Relaxed point defects in SrLaNi8B2 (P6/mmm)

Each is one defect in a periodic cell, named by the atoms that it adds and removes. Nearby atoms may have rearranged, and its site needn't be the most stable one. Unless it was free, the lattice is the bulk crystal's, which may come from another functional.

One interstitial O atom (B12La6Ni48OSr6), relaxed in LDA with the lattice free:
73
Lattice="-7.491 -4.3597 0 7.491 -4.3597 0 0 0 13.5058" pbc="T T T"
Ni -1.263 -6.576 1.322
Ni 1.266 -6.576 1.322
Ni -1.263 -2.153 1.322
Ni 1.266 -2.153 1.322
Ni -4.974 -4.364 1.382
Ni 0.002 -4.364 1.392
Ni 4.977 -4.364 1.382
Ni -3.744 -2.184 1.371
Ni 3.747 -2.184 1.371
Ni -2.472 -7.23 3.363
Ni 2.475 -7.23 3.363
Ni 0.002 -6.208 3.363
La -2.502 -4.364 3.363
O 0.002 -4.364 3.363
La 2.505 -4.364 3.363
Ni 0.002 -2.52 3.363
Ni -2.472 -1.498 3.363
Ni 2.475 -1.498 3.363
La 0.002 -0.005 3.363
Ni -4.974 -4.364 5.344
Ni 0.002 -4.364 5.335
Ni 4.977 -4.364 5.344
Ni -1.263 -6.576 5.404
Ni 1.266 -6.576 5.404
Ni -3.744 -2.184 5.356
Ni -1.263 -2.153 5.404
Ni 1.266 -2.153 5.404
Ni 3.747 -2.184 5.356
B 0.002 -5.815 6.739
Sr -2.499 -4.364 6.75
Sr 2.502 -4.364 6.75
B 0.002 -2.913 6.739
B -4.975 -5.802 6.759
B 4.978 -5.802 6.759
B -4.975 -2.926 6.759
B 4.978 -2.926 6.759
Sr 0.002 -0.005 6.758
Ni -1.248 -6.541 8.121
Ni 1.251 -6.541 8.121
Ni -4.988 -4.364 8.149
Ni 0.002 -4.364 8.121
Ni 4.991 -4.364 8.149
Ni -3.744 -2.184 8.145
Ni -1.248 -2.188 8.121
Ni 1.251 -2.188 8.121
Ni 3.747 -2.184 8.145
Ni -2.478 -7.25 10.116
Ni 2.481 -7.25 10.116
Ni 0.002 -5.83 10.116
La -2.495 -4.364 10.116
La 2.498 -4.364 10.116
Ni 0.002 -2.899 10.116
Ni -2.478 -1.478 10.116
Ni 2.481 -1.478 10.116
La 0.002 -0.005 10.116
Ni -1.248 -6.541 12.111
Ni 1.251 -6.541 12.111
Ni -4.988 -4.364 12.083
Ni 0.002 -4.364 12.111
Ni 4.991 -4.364 12.083
Ni -3.744 -2.184 12.087
Ni -1.248 -2.188 12.111
Ni 1.251 -2.188 12.111
Ni 3.747 -2.184 12.087
B -4.975 -5.802 13.473
B 0.002 -5.815 13.494
B 4.978 -5.802 13.473
Sr -2.499 -4.364 13.482
Sr 2.502 -4.364 13.482
B -4.975 -2.926 13.473
B 0.002 -2.913 13.494
B 4.978 -2.926 13.473
Sr 0.002 -0.005 13.474
